Relaxed structures from a DFT study of Cl on Se's site at the coherent twin boundary on (111) in ZnSe (F-43m)

They can include metastable forms and reference structures, such as a clean host or a free molecule. Learned potentials proposed many of the starting structures, and made any amorphous part.

A guest at one site (ClSe119Zn120, charge +1), relaxed in r2SCAN:
240
Lattice="12.0207 -6.9402 0 0 13.8803 0 0 0 32.7394" pbc="T T T"
Se 6.012 -3.472 2.436
Se 10.019 -3.471 2.443
Se 0 0 2.446
Se 4.007 0 2.446
Se 8.016 -0.001 2.436
Se 2.004 3.47 2.446
Se 6.009 3.469 2.443
Se 10.016 3.468 2.436
Se 0 6.942 2.436
Se 4.008 6.942 2.436
Se 8.012 6.94 2.436
Se 2.004 10.411 2.443
Zn 6.016 -1.16 3.239
Zn 10.019 -1.155 3.243
Zn -0.001 2.314 3.243
Zn 4.008 2.314 3.242
Zn 8.015 2.311 3.243
Zn 12.019 2.314 3.243
Zn 2.004 5.79 3.238
Zn 6.009 5.785 3.243
Zn 10.012 5.78 3.238
Zn 4.009 9.254 3.243
Zn 8.013 9.251 3.243
Zn 2.004 12.722 3.243
Se 12.008 -4.62 5.729
Se 6.02 -1.162 5.704
Se 10.017 -1.155 5.708
Se 4.02 2.32 5.729
Se 8.015 2.313 5.708
Se 2.004 5.794 5.704
Se 6.011 5.785 5.708
Se 10.008 5.778 5.704
Se -0.001 9.253 5.708
Se 4.008 9.253 5.708
Se 8.013 9.253 5.708
Se 2.004 12.709 5.729
Zn 2.004 1.157 6.352
Zn 4.028 -2.322 6.517
Zn 8.022 -2.318 6.53
Zn 6.028 1.142 6.517
Zn 10.017 1.157 6.528
Zn 0.004 4.649 6.517
Zn 4.003 4.649 6.517
Zn 8.006 4.622 6.53
Zn 12 4.619 6.517
Zn 2.004 8.106 6.53
Zn 6.011 8.097 6.528
Zn 10 8.082 6.517
Se 4.023 -2.301 8.984
Se 8.022 -2.318 8.993
Se 6.008 1.137 8.985
Cl 2.003 1.157 8.999
Se 10.017 1.157 8.992
Se 0.019 4.634 8.985
Se 3.989 4.634 8.984
Se 8.006 4.622 8.993
Se 12.005 4.639 8.984
Se 2.004 8.106 8.993
Se 6.011 8.097 8.992
Se 10.02 8.077 8.985
Zn 6.031 -1.169 9.844
Zn 10.017 -1.152 9.824
Zn 8.018 2.312 9.824
Zn 12.017 2.31 9.824
Zn 2.004 5.807 9.844
Zn 6.011 5.788 9.824
Zn 9.997 5.772 9.844
Zn 4.011 9.25 9.824
Zn 8.01 9.252 9.824
Zn 11.879 -4.545 9.872
Zn 4.15 2.396 9.872
Zn 2.004 12.557 9.873
Se 6.022 -1.163 12.279
Se 10.024 -1.159 12.268
Se 2.004 -1.139 12.274
Se 0.015 2.305 12.273
Se 3.992 2.304 12.274
Se 8.009 2.308 12.268
Se 12.019 2.32 12.268
Se 2.004 5.796 12.279
Se 6.004 5.782 12.268
Se 10.006 5.777 12.279
Se 8.019 9.249 12.268
Se 4.009 9.26 12.268
Zn 10.014 -3.468 13.1
Zn 4.029 -0.013 13.106
Zn 8.024 -0.001 13.104
Zn 12.017 0.009 13.104
Zn 2.004 3.495 13.106
Zn 6.014 3.472 13.1
Zn 10.011 3.462 13.104
Zn 4.011 6.949 13.104
Zn 8.004 6.939 13.104
Zn 11.999 6.928 13.106
Zn 2.004 10.405 13.1
Zn 6.017 10.402 13.104
Se 6.013 -3.472 15.545
Se 10.022 -3.473 15.54
Se 0 0 15.543
Se 4.007 0 15.543
Se 8.017 -0.002 15.545
Se 2.004 3.471 15.543
Se 6.006 3.468 15.54
Se 10.015 3.468 15.545
Se 0 6.943 15.545
Se 4.007 6.943 15.545
Se 8.011 6.939 15.545
Se 2.004 10.415 15.54
Zn 4.01 -2.316 16.37
Zn 8.017 -2.315 16.369
Zn 2.004 1.157 16.369
Zn 6.014 1.155 16.37
Zn 10.017 1.157 16.375
Zn 0 4.63 16.37
Zn 4.008 4.63 16.37
Zn 8.011 4.625 16.369
Zn 12.018 4.624 16.37
Zn 2.004 8.1 16.369
Zn 6.01 8.097 16.375
Zn 10.014 8.095 16.37
Se 10.017 -5.784 18.814
Se 4.007 -2.313 18.814
Se 8.016 -2.315 18.814
Se 2.004 1.156 18.812
Se 6.01 1.156 18.814
Se 10.017 1.156 18.818
Se 0.001 4.627 18.814
Se 4.007 4.627 18.814
Se 8.012 4.626 18.814
Se 2.004 8.099 18.814
Se 6.01 8.097 18.818
Se 0 11.567 18.814
Zn 8.014 -4.627 19.638
Zn 2.003 -1.157 19.636
Zn 6.012 -1.158 19.636
Zn 10.018 -1.157 19.638
Zn 0 2.313 19.636
Zn 4.007 2.313 19.636
Zn 8.013 2.313 19.638
Zn 2.003 5.785 19.636
Zn 6.01 5.783 19.638
Zn 10.016 5.782 19.636
Zn 0 9.254 19.638
Zn 4.007 9.254 19.638
Se 8.014 -4.627 22.085
Se 2.003 -1.157 22.084
Se 6.011 -1.157 22.084
Se 10.018 -1.157 22.085
Se 0 2.313 22.084
Se 4.007 2.313 22.084
Se 8.013 2.313 22.085
Se 2.003 5.784 22.084
Se 6.01 5.783 22.085
Se 10.017 5.783 22.084
Se 0 9.254 22.085
Se 4.007 9.254 22.085
Zn 6.011 -3.47 22.909
Zn 10.018 -3.471 22.909
Zn 0 0 22.908
Zn 4.007 0 22.908
Zn 8.014 -0.001 22.909
Zn 2.003 3.47 22.908
Zn 6.01 3.469 22.909
Zn 10.017 3.47 22.909
Zn 0 6.94 22.909
Zn 4.007 6.94 22.909
Zn 8.014 6.939 22.909
Zn 2.003 10.411 22.909
Se 6.011 -3.47 25.367
Se 10.018 -3.471 25.366
Se 0 0 25.366
Se 4.007 0 25.366
Se 8.014 -0.001 25.367
Se 2.003 3.47 25.366
Se 6.01 3.469 25.366
Se 10.017 3.47 25.366
Se 0 6.94 25.367
Se 4.007 6.94 25.367
Se 8.014 6.939 25.367
Se 2.003 10.411 25.366
Zn 8.014 -4.627 26.182
Zn 2.004 -1.156 26.183
Zn 6.011 -1.157 26.183
Zn 10.018 -1.157 26.182
Zn 0.001 2.313 26.183
Zn 4.007 2.313 26.183
Zn 8.013 2.313 26.182
Zn 2.004 5.783 26.183
Zn 6.01 5.783 26.182
Zn 10.017 5.783 26.183
Zn 0 9.254 26.182
Zn 4.007 9.254 26.182
Se 8.015 -4.628 28.638
Se 2.003 -1.156 28.639
Se 6.011 -1.157 28.639
Se 10.018 -1.158 28.638
Se 0 2.313 28.639
Se 4.006 2.313 28.639
Se 8.013 2.313 28.638
Se 2.003 5.784 28.639
Se 6.01 5.783 28.638
Se 10.017 5.783 28.639
Se 0 9.254 28.638
Se 4.007 9.254 28.638
Zn 10.018 -5.784 29.449
Zn 4.007 -2.313 29.449
Zn 8.015 -2.314 29.448
Zn 2.004 1.156 29.45
Zn 6.01 1.156 29.449
Zn 10.017 1.156 29.446
Zn 0.001 4.626 29.449
Zn 4.006 4.626 29.449
Zn 8.013 4.626 29.448
Zn 2.004 8.098 29.448
Zn 6.01 8.097 29.446
Zn 0 11.567 29.449
Se 10.018 -5.785 31.91
Se 4.007 -2.313 31.91
Se 8.016 -2.315 31.908
Se 2.004 1.156 31.911
Se 6.01 1.156 31.91
Se 10.017 1.156 31.906
Se 0.001 4.626 31.91
Se 4.006 4.626 31.91
Se 8.012 4.625 31.908
Se 2.004 8.099 31.908
Se 6.01 8.097 31.906
Se 0 11.568 31.91
Zn 6.012 -3.471 32.713
Zn 10.019 -3.471 32.716
Zn 0.001 0 32.717
Zn 4.007 0 32.717
Zn 8.015 -0.001 32.712
Zn 2.004 3.469 32.717
Zn 6.009 3.469 32.716
Zn 10.016 3.469 32.712
Zn 0 6.941 32.712
Zn 4.007 6.941 32.712
Zn 8.013 6.939 32.712
Zn 2.004 10.412 32.716

A guest at one site (ClSe119Zn120, charge +1), relaxed in r2SCAN:
240
Lattice="12.0207 -6.9402 0 0 13.8803 0 0 0 32.7394" pbc="T T T"
Se 6.012 -3.47 2.437
Se 10.017 -3.471 2.437
Se 8.024 -0.006 2.432
Se 10.018 3.469 2.437
Se 0.001 6.941 2.437
Se 8.013 6.941 2.437
Se 12.011 6.935 2.432
Se 4.007 6.952 2.432
Se 2.002 10.411 2.437
Se 4.007 -0.013 2.454
Se 1.992 3.477 2.454
Se 6.022 3.477 2.454
Zn 4.007 2.313 3.076
Zn 12.005 -4.643 3.239
Zn 6.033 -1.162 3.239
Zn 8.03 2.297 3.239
Zn 2.01 5.806 3.239
Zn 6.004 5.806 3.239
Zn 1.981 12.718 3.239
Zn 8.014 -4.627 3.252
Zn 10.027 -1.162 3.254
Zn 10.008 5.778 3.253
Zn 0 9.254 3.252
Zn 4.007 9.264 3.253
Se 8.014 -4.627 5.709
Se 2.019 -1.162 5.701
Se 5.996 -1.162 5.701
Se 10.013 -1.154 5.71
Se 0.003 2.329 5.701
Cl 4.007 2.313 5.721
Se 8.011 2.33 5.701
Se 1.991 5.773 5.701
Se 6.023 5.773 5.701
Se 10.022 5.786 5.71
Se 4.007 9.249 5.71
Se 0 9.254 5.709
Zn 8.017 -2.317 6.545
Zn 10.022 1.157 6.545
Zn 12.018 4.623 6.545
Zn 2.002 8.102 6.545
Zn 6.013 8.102 6.545
Zn 10.013 8.097 6.545
Zn 12.004 -2.303 6.563
Zn 1.86 1.074 6.598
Zn 6.154 1.074 6.598
Zn 8.031 4.637 6.563
Zn 4.007 4.794 6.598
Zn 4.007 11.548 6.563
Se 10.019 -5.783 8.995
Se 8.013 -2.313 8.995
Se 12.018 -2.311 9.005
Se 2.009 1.16 9.004
Se 6.005 1.16 9.004
Se 10.016 1.158 8.995
Se 4.007 4.621 9.004
Se 8.017 4.629 9.005
Se 2.004 8.096 8.995
Se 6.011 8.096 8.995
Se 0.002 11.568 8.995
Se 4.007 11.563 9.005
Zn 8.014 -4.627 9.827
Zn 12.009 -4.621 9.835
Zn 6.012 -1.17 9.835
Zn 10.011 -1.153 9.832
Zn 4.007 2.313 9.838
Zn 8.026 2.319 9.835
Zn 1.992 5.791 9.835
Zn 6.022 5.791 9.835
Zn 10.024 5.787 9.832
Zn 4.007 9.246 9.832
Zn 0 9.254 9.827
Zn 2.003 12.71 9.835
Se 8.014 -4.627 12.269
Se 2.003 -1.155 12.273
Se 6.012 -1.155 12.273
Se 10.018 -1.157 12.272
Se 0.001 2.312 12.273
Se 4.007 2.314 12.271
Se 8.013 2.312 12.273
Se 2.005 5.784 12.273
Se 6.009 5.784 12.273
Se 10.017 5.783 12.272
Se 0 9.254 12.269
Se 4.007 9.254 12.272
Zn 6.012 -3.471 13.098
Zn 10.016 -3.47 13.098
Zn 4.007 -0.003 13.099
Zn 8.017 -0.001 13.101
Zn 2.001 3.472 13.099
Zn 6.013 3.472 13.099
Zn 10.019 3.47 13.098
Zn 0 6.942 13.098
Zn 4.007 6.943 13.101
Zn 8.015 6.942 13.098
Zn 12.018 6.939 13.101
Zn 2.003 10.409 13.098
Se 6.011 -3.47 15.542
Se 10.018 -3.47 15.542
Se 0 0 15.544
Se 4.007 0.001 15.542
Se 8.014 0 15.544
Se 2.004 3.47 15.542
Se 6.01 3.47 15.542
Se 10.017 3.47 15.542
Se 0.001 6.94 15.542
Se 4.007 6.941 15.544
Se 8.014 6.94 15.542
Se 2.003 10.411 15.542
Zn 10.017 -5.783 16.366
Zn 4.007 -2.314 16.365
Zn 8.014 -2.314 16.366
Zn 2.003 1.157 16.366
Zn 6.011 1.157 16.366
Zn 10.018 1.157 16.366
Zn 0 4.627 16.365
Zn 4.007 4.627 16.366
Zn 8.014 4.627 16.365
Zn 2.003 8.098 16.366
Zn 6.011 8.098 16.366
Zn 0 11.566 16.366
Se 10.017 -5.783 18.814
Se 4.007 -2.313 18.813
Se 8.014 -2.313 18.814
Se 2.004 1.157 18.813
Se 6.01 1.157 18.813
Se 10.018 1.157 18.814
Se 0 4.627 18.813
Se 4.007 4.627 18.813
Se 8.014 4.627 18.813
Se 2.003 8.097 18.814
Se 6.011 8.097 18.814
Se 0 11.567 18.814
Zn 8.014 -4.627 19.632
Zn 2.003 -1.157 19.632
Zn 6.01 -1.157 19.632
Zn 10.017 -1.157 19.632
Zn 0 2.313 19.632
Zn 4.007 2.313 19.632
Zn 8.014 2.313 19.632
Zn 2.003 5.784 19.632
Zn 6.01 5.784 19.632
Zn 10.017 5.783 19.632
Zn 0 9.254 19.632
Zn 4.007 9.254 19.632
Se 8.014 -4.627 22.084
Se 2.003 -1.156 22.083
Se 6.01 -1.156 22.083
Se 10.017 -1.157 22.083
Se 0 2.313 22.083
Se 4.007 2.313 22.084
Se 8.014 2.313 22.083
Se 2.004 5.783 22.083
Se 6.01 5.783 22.083
Se 10.017 5.783 22.083
Se 0 9.254 22.084
Se 4.007 9.254 22.083
Zn 6.01 -3.47 22.903
Zn 10.018 -3.47 22.903
Zn 0 0 22.904
Zn 4.007 0 22.904
Zn 8.014 0 22.904
Zn 2.003 3.47 22.904
Zn 6.01 3.47 22.904
Zn 10.017 3.47 22.903
Zn 0 6.94 22.903
Zn 4.007 6.94 22.904
Zn 8.013 6.94 22.903
Zn 2.004 10.411 22.903
Se 6.01 -3.469 25.365
Se 10.018 -3.47 25.365
Se -0.001 0 25.366
Se 4.007 0 25.366
Se 8.014 0 25.366
Se 2.004 3.47 25.366
Se 6.01 3.47 25.366
Se 10.017 3.47 25.365
Se 0.001 6.94 25.365
Se 4.007 6.941 25.366
Se 8.013 6.94 25.365
Se 2.003 10.411 25.365
Zn 8.014 -4.627 26.175
Zn 2.003 -1.156 26.178
Zn 6.01 -1.156 26.178
Zn 10.018 -1.157 26.177
Zn 0 2.313 26.178
Zn 4.007 2.314 26.178
Zn 8.013 2.313 26.178
Zn 2.004 5.783 26.178
Zn 6.01 5.783 26.178
Zn 10.016 5.783 26.177
Zn 0 9.254 26.175
Zn 4.007 9.255 26.177
Se 8.014 -4.627 28.634
Se 2.003 -1.156 28.638
Se 6.011 -1.156 28.638
Se 10.019 -1.158 28.637
Se 0 2.313 28.638
Se 4.007 2.314 28.638
Se 8.013 2.313 28.638
Se 2.004 5.784 28.638
Se 6.01 5.784 28.638
Se 10.015 5.783 28.637
Se 0 9.254 28.634
Se 4.007 9.256 28.637
Zn 10.016 -5.784 29.441
Zn 4.007 -2.311 29.444
Zn 8.015 -2.314 29.441
Zn 2.004 1.157 29.444
Zn 6.01 1.157 29.444
Zn 10.018 1.156 29.441
Zn 0.002 4.626 29.444
Zn 4.007 4.627 29.444
Zn 8.012 4.626 29.444
Zn 2.003 8.098 29.441
Zn 6.011 8.098 29.441
Zn -0.001 11.566 29.441
Se 10.015 -5.784 31.904
Se 4.007 -2.312 31.91
Se 8.015 -2.315 31.904
Se 2.003 1.157 31.912
Se 6.011 1.157 31.912
Se 10.019 1.156 31.904
Se 0.001 4.626 31.91
Se 4.007 4.627 31.912
Se 8.013 4.626 31.91
Se 12.019 4.625 31.904
Se 2.003 8.099 31.904
Se 6.011 8.099 31.904
Zn 6.012 -3.469 32.711
Zn 10.017 -3.472 32.711
Zn 4.007 -0.001 32.709
Zn 8.019 -0.003 32.705
Zn 2.003 3.471 32.709
Zn 6.011 3.471 32.709
Zn 10.018 3.468 32.711
Zn 0.002 6.942 32.711
Zn 4.007 6.946 32.705
Zn 8.012 6.942 32.711
Zn 12.016 6.938 32.705
Zn 2.002 10.411 32.711

A guest at one site (ClSe119Zn120, charge +1), relaxed in r2SCAN:
240
Lattice="12.0207 -6.9402 0 0 13.8803 0 0 0 32.7394" pbc="T T T"
Se 6.011 -3.469 2.44
Se 10.018 -3.471 2.44
Se 0 0 2.439
Se 4.007 0 2.442
Se 8.014 0 2.439
Se 2.004 3.47 2.442
Se 6.01 3.47 2.442
Se 10.017 3.469 2.44
Se 0.001 6.94 2.44
Se 4.007 6.94 2.439
Se 8.013 6.94 2.44
Se 2.004 10.411 2.44
Zn 8.014 -4.627 3.246
Zn 2.003 -1.156 3.247
Zn 6.012 -1.156 3.247
Zn 10.018 -1.157 3.245
Zn 0 2.312 3.247
Zn 4.007 2.313 3.246
Zn 8.014 2.312 3.247
Zn 2.005 5.784 3.247
Zn 6.01 5.784 3.247
Zn 10.017 5.783 3.245
Zn 0 9.253 3.246
Zn 4.007 9.254 3.245
Se 8.014 -4.627 5.709
Se 2.003 -1.156 5.712
Se 6.011 -1.157 5.712
Se 10.016 -1.156 5.708
Se 0 2.312 5.712
Se 4.007 2.313 5.718
Se 8.014 2.312 5.712
Se 2.005 5.784 5.712
Se 6.01 5.784 5.712
Se 10.019 5.784 5.708
Se 0 9.253 5.709
Se 4.007 9.252 5.708
Zn 8.016 -2.315 6.52
Zn 12.019 -2.312 6.514
Zn 2.001 1.155 6.517
Zn 6.013 1.155 6.517
Zn 10.02 1.156 6.52
Zn 4.007 4.629 6.517
Zn 8.017 4.628 6.514
Zn 2.003 8.099 6.52
Zn 6.011 8.099 6.52
Zn 10.016 8.096 6.52
Zn -0.001 11.565 6.52
Zn 4.007 11.564 6.514
Se 10.017 -5.783 8.991
Se 8.014 -2.315 8.991
Se 12.012 -2.308 8.986
Se 1.991 1.149 9.007
Se 6.024 1.149 9.008
Se 10.018 1.157 8.991
Se 4.007 4.642 9.007
Se 8.023 4.632 8.986
Se 2.003 8.097 8.991
Se 6.012 8.097 8.991
Se 0.001 11.566 8.991
Se 4.007 11.556 8.986
Zn 4.007 2.313 9.625
Zn 8.014 -4.627 9.807
Zn 12.005 -4.611 9.795
Zn 6.005 -1.18 9.795
Zn 10.009 -1.152 9.81
Zn 8.031 2.329 9.795
Zn 1.981 5.789 9.795
Zn 6.033 5.789 9.795
Zn 10.026 5.788 9.81
Zn 4.007 9.244 9.81
Zn 0 9.253 9.807
Zn 2.01 12.701 9.795
Se 8.014 -4.627 12.264
Se 10.023 -1.16 12.266
Se 1.992 -1.147 12.256
Se 6.023 -1.147 12.256
Se 0.003 2.297 12.256
Cl 4.007 2.313 12.27
Se 8.011 2.297 12.256
Se 2.019 5.789 12.256
Se 5.996 5.788 12.256
Se 10.012 5.78 12.266
Se 0 9.253 12.264
Se 4.007 9.259 12.266
Zn 10.012 -3.471 13.095
Zn 4.007 -0.165 13.148
Zn 8.031 -0.01 13.111
Zn 12.019 0.004 13.095
Zn 10.023 3.469 13.095
Zn 1.862 3.552 13.148
Zn 6.153 3.552 13.148
Zn 8.017 6.944 13.095
Zn 12.004 6.93 13.11
Zn 4.007 6.96 13.11
Zn 2.001 10.405 13.095
Zn 6.014 10.405 13.095
Se 6.012 -3.464 15.54
Se 10.022 -3.475 15.54
Se 4.007 0.017 15.548
Se 8.024 -0.006 15.548
Se 2.019 3.461 15.548
Se 5.995 3.461 15.548
Se 10.013 3.465 15.54
Se 0.007 6.938 15.54
Se 8.008 6.938 15.54
Se 12.011 6.934 15.548
Se 4.007 6.951 15.548
Se 2.002 10.416 15.54
Zn 8.02 -2.321 16.375
Zn 12.017 -2.311 16.372
Zn 1.982 1.143 16.38
Zn 6.033 1.144 16.38
Zn 10.027 1.155 16.375
Zn 8.019 4.629 16.372
Zn 12.016 4.619 16.375
Zn 4.007 4.652 16.38
Zn 2 8.105 16.375
Zn 6.014 8.105 16.375
Zn 10.008 8.095 16.375
Zn 4.007 11.561 16.372
Se 4.007 -2.309 18.812
Se 8.017 -2.315 18.816
Se 2.003 1.156 18.816
Se 6.011 1.156 18.816
Se 10.02 1.155 18.816
Se 0.004 4.624 18.812
Se 4.007 4.627 18.816
Se 8.01 4.624 18.812
Se 12.019 4.625 18.816
Se 2.004 8.099 18.816
Se 6.011 8.099 18.816
Se 10.015 8.095 18.816
Zn 8.014 -4.627 19.645
Zn 12.017 -4.628 19.642
Zn 6.013 -1.16 19.642
Zn 10.02 -1.159 19.641
Zn 4.007 2.313 19.641
Zn 8.018 2.312 19.642
Zn 2.003 5.787 19.642
Zn 6.012 5.787 19.642
Zn 10.015 5.781 19.641
Zn 0 9.253 19.645
Zn 4.007 9.256 19.641
Zn 2.001 12.72 19.642
Se 8.014 -4.627 22.088
Se 2.003 -1.157 22.085
Se 6.011 -1.157 22.085
Se 10.019 -1.158 22.085
Se 0 2.313 22.085
Se 4.007 2.313 22.084
Se 8.014 2.313 22.085
Se 2.004 5.783 22.085
Se 6.01 5.783 22.085
Se 10.016 5.782 22.085
Se 0 9.253 22.088
Se 4.007 9.255 22.085
Zn 6.01 -3.47 22.915
Zn 10.018 -3.471 22.915
Zn 4.007 -0.001 22.913
Zn 8.015 -0.001 22.913
Zn 2.003 3.47 22.913
Zn 6.011 3.47 22.913
Zn 10.017 3.469 22.915
Zn 0 6.939 22.915
Zn 4.007 6.941 22.913
Zn 8.014 6.939 22.915
Zn 2.004 10.41 22.915
Zn -0.001 13.879 22.913
Se 6.01 -3.47 25.368
Se 10.018 -3.471 25.368
Se 0 -0.001 25.367
Se 4.007 0 25.366
Se 8.014 -0.001 25.366
Se 2.004 3.47 25.366
Se 6.011 3.47 25.366
Se 10.017 3.47 25.368
Se 0 6.94 25.368
Se 4.007 6.94 25.366
Se 8.014 6.94 25.368
Se 2.004 10.41 25.368
Zn 8.014 -4.627 26.188
Zn 2.004 -1.157 26.188
Zn 6.011 -1.157 26.188
Zn 10.018 -1.157 26.188
Zn 0 2.313 26.188
Zn 4.007 2.313 26.187
Zn 8.014 2.313 26.188
Zn 2.004 5.783 26.188
Zn 6.01 5.783 26.188
Zn 10.017 5.783 26.188
Zn 0 9.253 26.188
Zn 4.007 9.253 26.188
Se 8.014 -4.627 28.639
Se 2.004 -1.157 28.639
Se 6.011 -1.157 28.639
Se 10.018 -1.157 28.639
Se 0 2.313 28.639
Se 4.007 2.313 28.638
Se 8.014 2.313 28.639
Se 2.004 5.783 28.639
Se 6.01 5.783 28.639
Se 10.017 5.783 28.639
Se 0 9.253 28.639
Se 4.007 9.253 28.639
Zn 10.017 -5.784 29.453
Zn 4.007 -2.313 29.453
Zn 8.014 -2.314 29.453
Zn 2.004 1.156 29.453
Zn 6.01 1.156 29.453
Zn 10.018 1.156 29.453
Zn 0.001 4.626 29.453
Zn 4.007 4.626 29.453
Zn 8.014 4.626 29.453
Zn 2.004 8.097 29.453
Zn 6.011 8.097 29.453
Zn 0 11.567 29.453
Se 10.017 -5.784 31.909
Se 4.007 -2.313 31.909
Se 8.015 -2.314 31.909
Se 2.004 1.157 31.909
Se 6.01 1.156 31.909
Se 10.018 1.156 31.909
Se 0.001 4.626 31.909
Se 4.007 4.626 31.909
Se 8.014 4.626 31.909
Se 2.004 8.097 31.909
Se 6.011 8.097 31.909
Se 0 11.566 31.909
Zn 6.011 -3.47 32.719
Zn 10.018 -3.471 32.719
Zn 0 0 32.718
Zn 4.007 0 32.72
Zn 8.014 0 32.718
Zn 2.004 3.47 32.72
Zn 6.01 3.47 32.72
Zn 10.017 3.469 32.719
Zn 0.001 6.94 32.719
Zn 4.007 6.94 32.718
Zn 8.014 6.94 32.719
Zn 2.004 10.411 32.719
